Relaxed crystal structures

Zr3NiGa3 (C2/m), relaxed in r2SCAN:
{"group": "C2/m", "cell": {"a": 10.052, "b": 3.975, "c": 13.22, "beta": 109.5}, "sites": [["Zr", "4i", 0.0251, 0, 0.3787], ["Zr", "4i", 0.1059, 0, 0.9222], ["Zr", "4i", 0.2397, 0, 0.2303], ["Ni", "4i", 0.2619, 0, 0.6097], ["Ga", "4i", 0.3608, 0, 0.458], ["Ga", "4i", 0.3839, 0, 0.9247], ["Ga", "4i", 0.4744, 0, 0.7673]]}
